Relaxed crystal structures

Y2Pt9Ge3 (C2/c), relaxed in r2SCAN:
{"group": "C2/c", "cell": {"a": 13.414, "b": 7.78, "c": 10.069, "beta": 116.73}, "sites": [["Y", "8f", 0.1688, 0.0851, 0.2514], ["Pt", "4e", 0, 0.3655, 0.25], ["Pt", "8f", 0.0598, 0.0837, 0.9249], ["Pt", "8f", 0.1057, 0.3071, 0.7423], ["Pt", "8f", 0.1126, 0.4118, 0.0779], ["Pt", "8f", 0.2225, 0.4189, 0.4212], ["Ge", "4c", 0.25, 0.25, 0], ["Ge", "8f", 0.09, 0.2284, 0.4974]]}

Ca2Pt9Ge3 (C2/c), relaxed in r2SCAN:
{"group": "C2/c", "cell": {"a": 13.31, "b": 7.751, "c": 10.056, "beta": 115.95}, "sites": [["Ca", "8f", 0.1692, 0.084, 0.2509], ["Pt", "4e", 0, 0.3631, 0.25], ["Pt", "8f", 0.0596, 0.0865, 0.9261], ["Pt", "8f", 0.1062, 0.3103, 0.7441], ["Pt", "8f", 0.1057, 0.4145, 0.0693], ["Pt", "8f", 0.2222, 0.4194, 0.4243], ["Ge", "4c", 0.25, 0.25, 0], ["Ge", "8f", 0.0907, 0.2269, 0.4983]]}

Ba2Pt5Ge3 (Ibam), relaxed in r2SCAN:
{"group": "Ibam", "cell": {"a": 9.898, "b": 12.797, "c": 6.626}, "sites": [["Ba", "8j", 0.2443, 0.3663, 0], ["Pt", "4a", 0, 0, 0.25], ["Pt", "8g", 0, 0.2249, 0.25], ["Pt", "8j", 0.1153, 0.6162, 0], ["Ge", "4b", 0.5, 0, 0.25], ["Ge", "8j", 0.1262, 0.1163, 0]]}

Pt5Ge2 (P63cm), relaxed in r2SCAN:
{"group": "P6_3cm", "cell": {"a": 7.672, "c": 13.59}, "sites": [["Pt", "12d", 0.4201, 0.2162, 0], ["Pt", "6c", 0.7042, 0, 0.1766], ["Pt", "6c", 0.2737, 0, 0.2996], ["Pt", "4b", "1/3", "2/3", 0.3157], ["Pt", "2a", 0, 0, 0.0586], ["Ge", "6c", 0.6159, 0, 0.3543], ["Ge", "4b", "1/3", "2/3", 0.1365], ["Ge", "2a", 0, 0, 0.8864]]}

Pd5Sb2 (P63cm), no spin, relaxed in r2SCAN:
{"group": "P6_3cm", "cell": {"a": 7.613, "c": 14.961}, "sites": [["Pd", "12d", 0.417, 0.2104, 0], ["Pd", "6c", 0.7033, 0, 0.165], ["Pd", "6c", 0.3674, 0, 0.2488], ["Pd", "4b", "1/3", "2/3", 0.3406], ["Pd", "2a", 0, 0, 0.2757], ["Sb", "6c", 0.6887, 0, 0.349], ["Sb", "4b", "1/3", "2/3", 0.1443], ["Sb", "2a", 0, 0, 1.0616]]}
